Relaxed surfaces of YSb3S6 (P21/m)

Miller indices refer to the conventional cell with roughly a = 11.1 Å, b = 3.9 Å, c = 11.1 Å, beta = 90.5°. A slab's termination, or an adsorbate's site, needn't be the most stable one. Unless it was free, the lattice is the bulk crystal's, which may come from another functional.

A (100) slab (12 S, 6 Sb and 2 Y atoms), relaxed in r2SCAN+rVV10 with the first 7 atoms held:
20
Lattice="3.8225 0 0 0 11.0665 0 0 0 25.6854" pbc="T T F"
S 2.867 6.228 11.398
Sb 2.867 10.682 11.802
S 0.956 8.947 12.38
S 2.867 3.661 13.156
Y 0.956 5.571 13.78
S 0.956 0.754 14.137
S 2.867 7.06 15.024
S 2.867 2.169 7.631
Sb 0.956 0.579 8.289
S 0.956 4.938 8.491
S 2.867 9.588 9.511
Sb 2.867 3.894 9.747
Sb 0.956 7.703 10.237
S 0.956 1.325 10.594
Sb 2.867 2.134 15.108
S 0.956 4.199 16.276
Sb 0.956 9.278 16.548
Y 2.867 5.852 17.24
S 2.867 10.583 17.528
S 0.956 7.436 18.291

A (201) slab (36 S, 18 Sb and 6 Y atoms), relaxed in r2SCAN+rVV10 with the first 22 atoms held:
60
Lattice="3.8225 0 0 0 25.0171 0 0 0 29.7697" pbc="T T F"
S 0.956 1.486 12.245
S 2.867 23.531 12.587
Y 0.956 6.666 13.3
S 2.867 4.678 13.594
S 2.867 8.553 13.748
Sb 0.956 10.921 13.748
S 2.867 12.6 14.001
S 0.956 18.827 13.957
Sb 0.956 22.001 14.146
Sb 2.867 0.453 14.187
S 2.867 15.954 14.291
S 0.956 24.176 15.478
Sb 0.956 14.66 15.583
Sb 2.867 18.13 15.624
S 0.956 2.514 15.769
S 2.867 21.304 15.812
Sb 2.867 4.192 16.022
S 0.956 6.56 16.021
S 0.956 10.435 16.176
Y 2.867 8.447 16.47
S 0.956 16.599 17.182
S 2.867 13.627 17.525
S 2.867 8.071 7.614
S 2.867 14.54 8.544
Y 0.956 16.442 8.789
S 2.867 18.299 8.809
Sb 0.956 20.794 8.774
S 0.956 3.736 8.898
S 2.867 22.44 8.874
Sb 2.867 9.922 9.126
Sb 0.956 6.674 9.17
S 2.867 0.843 9.295
Sb 2.867 3.116 10.487
S 0.956 8.941 10.539
Sb 0.956 24.648 10.621
S 0.956 12.265 10.662
S 2.867 6.195 10.921
Sb 2.867 13.895 10.986
S 0.956 20.284 11.181
S 0.956 16.378 11.345
Y 2.867 18.333 11.639
Y 0.956 21.797 18.13
S 2.867 23.752 18.424
S 2.867 19.846 18.589
Sb 0.956 1.218 18.784
S 0.956 8.918 18.849
S 2.867 2.848 19.107
Sb 2.867 15.483 19.149
S 2.867 6.172 19.23
Sb 0.956 11.997 19.283
S 0.956 14.27 20.475
Sb 0.956 5.191 20.644
Sb 2.867 8.439 20.6
S 2.867 11.378 20.872
S 0.956 17.69 20.896
Sb 2.867 19.337 20.996
S 0.956 21.832 20.96
Y 2.867 23.688 20.981
S 0.956 0.573 21.225
S 0.956 7.043 22.156

A (101) slab (24 S, 12 Sb and 4 Y atoms), relaxed in r2SCAN+rVV10 with the first 20 atoms held:
40
Lattice="3.8225 0 0 0 15.8992 0 0 0 31.832" pbc="T T F"
S 0.956 11.086 12.365
S 2.867 14.54 12.656
Y 2.867 9.289 13.262
S 0.956 7.355 13.421
Sb 2.867 0.98 13.574
Sb 2.867 5.105 14.157
S 0.956 3.43 14.438
Sb 0.956 13.569 14.613
S 0.956 0.151 15.204
S 0.956 10.493 15.419
S 2.867 13.424 16.413
S 2.867 7.867 16.628
Sb 2.867 10.348 17.219
S 2.867 4.588 17.394
Sb 0.956 2.914 17.675
Sb 0.956 7.038 18.258
S 2.867 0.663 18.411
Y 0.956 14.629 18.57
S 0.956 9.378 19.176
S 2.867 12.831 19.467
S 2.867 0.246 8.696
S 0.956 4.554 8.807
S 2.867 12.561 9.529
Sb 2.867 3.086 9.808
Sb 0.956 10.965 9.897
Sb 0.956 15.329 10.184
S 2.867 8.456 10.534
Y 0.956 6.652 10.799
S 0.956 1.585 11.492
S 2.867 4.863 11.682
S 0.956 3.155 20.15
S 2.867 6.433 20.34
Y 2.867 1.366 21.033
S 0.956 15.461 21.298
Sb 2.867 8.588 21.648
Sb 2.867 12.952 21.935
Sb 0.956 4.932 22.024
S 0.956 11.356 22.303
S 2.867 3.464 23.025
S 0.956 7.772 23.136

A (20-1) slab (36 S, 18 Sb and 6 Y atoms), relaxed in r2SCAN+rVV10 with the first 38 atoms held:
60
Lattice="3.8225 0 0 0 24.5598 0 0 0 32.8198" pbc="T T F"
Sb 0.956 1.155 12.278
Sb 0.956 21.375 12.297
S 2.867 2.963 12.551
S 2.867 23.539 12.601
S 0.956 13.5 12.679
S 2.867 19.621 12.727
Y 2.867 6.606 12.838
S 2.867 16.536 13.127
Sb 0.956 10.265 13.209
Sb 2.867 14.295 14.179
S 0.956 8.024 14.262
Y 0.956 17.954 14.551
S 0.956 4.938 14.662
S 2.867 11.06 14.71
S 0.956 1.021 14.788
S 0.956 21.597 14.838
Sb 2.867 3.184 15.092
Sb 2.867 23.405 15.111
S 0.956 15.702 16.083
S 2.867 18.715 16.335
Sb 0.956 6.673 17.326
Sb 0.956 11.012 17.307
S 2.867 8.836 17.63
S 2.867 12.82 17.58
S 0.956 23.358 17.709
S 2.867 4.919 17.756
Y 2.867 16.463 17.868
S 2.867 1.834 18.157
Sb 0.956 20.123 18.239
Sb 2.867 24.152 19.209
S 0.956 17.882 19.291
Y 0.956 3.252 19.58
S 0.956 14.796 19.691
S 2.867 20.917 19.739
S 0.956 10.879 19.817
S 0.956 6.895 19.868
Sb 2.867 8.703 20.14
Sb 2.867 13.042 20.121
S 0.956 3.802 7.114
S 2.867 6.886 7.967
Sb 2.867 4.468 8.576
Y 0.956 7.736 9.681
S 0.956 5.656 11.156
S 2.867 8.847 11.206
S 0.956 0.997 21.093
S 2.867 4.087 21.242
Sb 0.956 16.158 22.446
Sb 0.956 20.718 22.354
S 2.867 18.678 22.648
S 2.867 22.617 22.571
Y 2.867 1.967 22.861
S 2.867 14.545 22.869
Sb 0.956 5.633 23.359
S 0.956 3.328 24.237
S 2.867 6.493 24.724
S 0.956 0.171 24.785
S 0.956 20.676 24.855
S 0.956 16.704 24.956
Sb 2.867 23.022 24.988
Sb 2.867 18.524 25.08
